Relaxed crystal structures

MnCuSb2 (P-3m1), relaxed in r2SCAN:
{"group": "P-3m1", "cell": {"a": 4.136, "c": 5.459}, "sites": [["Mn", "1a", 0, 0, 0], ["Cu", "1b", 0, 0, 0.5], ["Sb", "2d", "1/3", "2/3", 0.248]]}

KMnZnSb2 (I-4m2), relaxed in r2SCAN:
{"group": "I-4m2", "cell": {"a": 4.307, "c": 15.115}, "sites": [["K", "2a", 0, 0, 0], ["Mn", "2c", 0, 0.5, 0.25], ["Zn", "2d", 0, 0.5, 0.75], ["Sb", "4e", 0, 0, 0.3599]]}

NaMnZnSb2 (P3m1), relaxed in r2SCAN:
{"group": "P3m1", "cell": {"a": 4.321, "c": 8.02}, "sites": [["Na", "1a", 0, 0, 0], ["Mn", "1b", "1/3", "2/3", 0.6007], ["Zn", "1c", "2/3", "1/3", 0.3958], ["Sb", "1b", "1/3", "2/3", 0.2659], ["Sb", "1c", "2/3", "1/3", 0.7367]]}

LiBaMnSb2 (I-4m2), relaxed in r2SCAN:
{"group": "I-4m2", "cell": {"a": 4.649, "c": 12.636}, "sites": [["Ba", "2a", 0, 0, 0], ["Mn", "2c", 0, 0.5, 0.25], ["Li", "2d", 0, 0.5, 0.75], ["Sb", "4e", 0, 0, 0.3656]]}

KMgMnSb2 (I-4m2), relaxed in r2SCAN:
{"group": "I-4m2", "cell": {"a": 4.647, "c": 13.517}, "sites": [["K", "2a", 0, 0, 0], ["Mn", "2c", 0, 0.5, 0.25], ["Mg", "2d", 0, 0.5, 0.75], ["Sb", "4e", 0, 0, 0.3664]]}

RbMgMnSb2 (I-4m2), relaxed in r2SCAN:
{"group": "I-4m2", "cell": {"a": 4.624, "c": 14.615}, "sites": [["Rb", "2a", 0, 0, 0], ["Mn", "2c", 0, 0.5, 0.25], ["Mg", "2d", 0, 0.5, 0.75], ["Sb", "4e", 0, 0, 0.3587]]}

RbMgMnSb2 (Cmme), relaxed in r2SCAN:
{"group": "Cmme", "cell": {"a": 6.502, "b": 15.107, "c": 6.457}, "sites": [["Mn", "4a", 0.25, 0, 0], ["Mg", "4b", 0.25, 0, 0.5], ["Rb", "4g", 0, 0.25, 0.7472], ["Sb", "8m", 0, 0.1071, 0.2311]]}

RbMgMnSb2 (P4222), relaxed in r2SCAN:
{"group": "P4_222", "cell": {"a": 6.503, "c": 14.976}, "sites": [["Mn", "2a", 0, 0, 0], ["Mn", "2c", 0, 0.5, 0], ["Mg", "2b", 0.5, 0.5, 0], ["Mg", "2d", 0, 0.5, 0.5], ["Rb", "4o", 0.2515, 0.2515, 0.75], ["Sb", "8p", 0.2312, 0.2505, 0.1073]]}
